Relaxed structures from a DFT study of atomic H adsorbed on Ru(0001) precovered with 7.5 CO per nm²

They can include metastable forms and reference structures, such as a clean host or a free molecule. Learned potentials proposed many of the starting structures, and made any amorphous part.

A slab (C12HO12Ru100), relaxed in rev-vdW-DF2 with the first 50 atoms held:
125
Lattice="13.5531 0 0 -6.7765 11.7373 0 0 0 22.5" pbc="T T F"
Ru 0 1.565 6
Ru 2.711 1.565 6
Ru 5.421 1.565 6
Ru 8.132 1.565 6
Ru 10.842 1.565 6
Ru -1.355 3.912 6
Ru 1.355 3.912 6
Ru 4.066 3.912 6
Ru 6.777 3.912 6
Ru 9.487 3.912 6
Ru -2.711 6.26 6
Ru 0 6.26 6
Ru 2.711 6.26 6
Ru 5.421 6.26 6
Ru 8.132 6.26 6
Ru -4.066 8.607 6
Ru -1.355 8.607 6
Ru 1.355 8.607 6
Ru 4.066 8.607 6
Ru 6.776 8.607 6
Ru -5.421 10.955 6
Ru -2.711 10.955 6
Ru 0 10.955 6
Ru 2.711 10.955 6
Ru 5.421 10.955 6
Ru 1.355 0.782 8.138
Ru 4.066 0.782 8.138
Ru 6.777 0.782 8.138
Ru 9.487 0.782 8.138
Ru 12.198 0.782 8.138
Ru 0 3.13 8.138
Ru 2.711 3.13 8.138
Ru 5.421 3.13 8.138
Ru 8.132 3.13 8.138
Ru 10.843 3.13 8.138
Ru -1.355 5.477 8.138
Ru 1.355 5.477 8.138
Ru 4.066 5.477 8.138
Ru 6.777 5.477 8.138
Ru 9.487 5.477 8.138
Ru -2.711 7.825 8.138
Ru 0 7.825 8.138
Ru 2.711 7.825 8.138
Ru 5.421 7.825 8.138
Ru 8.132 7.825 8.138
Ru -4.066 10.172 8.138
Ru -1.355 10.172 8.138
Ru 1.355 10.172 8.138
Ru 4.066 10.172 8.138
Ru 6.777 10.172 8.138
Ru -1.35 3.887 10.248
Ru 1.355 3.92 10.249
Ru 2.703 10.972 10.249
Ru 0.017 1.569 10.261
Ru 2.713 1.551 10.261
Ru 5.411 1.575 10.265
Ru 8.151 1.569 10.271
Ru 10.829 1.555 10.258
Ru 4.084 3.91 10.251
Ru 6.771 3.886 10.253
Ru 9.497 3.917 10.283
Ru -2.71 6.261 10.26
Ru 0.011 6.262 10.263
Ru 2.709 6.251 10.272
Ru 5.423 6.273 10.251
Ru 8.144 6.257 10.256
Ru -4.058 8.6 10.261
Ru -1.364 8.609 10.254
Ru 1.366 8.614 10.281
Ru 4.08 8.601 10.254
Ru 6.771 8.612 10.279
Ru 0.005 10.934 10.265
Ru 5.427 10.942 10.255
Ru -5.441 10.955 10.262
Ru -2.683 10.961 10.257
Ru 1.36 0.78 12.313
Ru 4.083 0.778 12.311
Ru 9.492 0.761 12.32
Ru 0.009 3.128 12.31
Ru 5.439 3.119 12.323
Ru 1.35 5.476 12.335
Ru 2.706 7.83 12.332
Ru 1.368 10.185 12.315
Ru 6.787 0.779 12.441
Ru 12.23 0.79 12.432
Ru 2.714 3.104 12.432
Ru 8.117 3.111 12.38
Ru 10.881 3.102 12.379
Ru -1.309 5.431 12.405
Ru 6.766 5.443 12.393
Ru 4.068 5.492 12.427
Ru 9.499 5.474 12.427
Ru -2.716 7.811 12.448
Ru 0.023 7.814 12.395
Ru 5.418 7.819 12.382
Ru 8.168 7.804 12.445
Ru -4.058 10.231 12.412
Ru -1.348 10.192 12.372
Ru 4.031 10.163 12.427
Ru 6.784 10.184 12.38
H 1.359 7.088 13.446
C 9.526 3.883 13.798
C -1.344 8.565 13.827
C 6.832 8.559 13.819
C -4.048 7.185 13.972
C 6.768 0.801 14.337
C 12.432 0.926 14.314
C 2.699 2.837 14.309
C -1.147 5.318 14.303
C 6.768 5.306 14.298
C 3.816 5.803 14.285
C 3.809 10.033 14.311
C -4.047 10.5 14.299
O 9.526 3.747 14.982
O -1.254 8.743 15
O 6.681 8.688 14.992
O -4.042 7.094 15.147
O 6.783 5.242 15.448
O 3.657 5.98 15.416
O -4.045 10.648 15.443
O 6.758 0.814 15.492
O 12.558 0.998 15.461
O 2.696 2.678 15.455
O -1.054 5.266 15.451
O 3.68 9.96 15.456
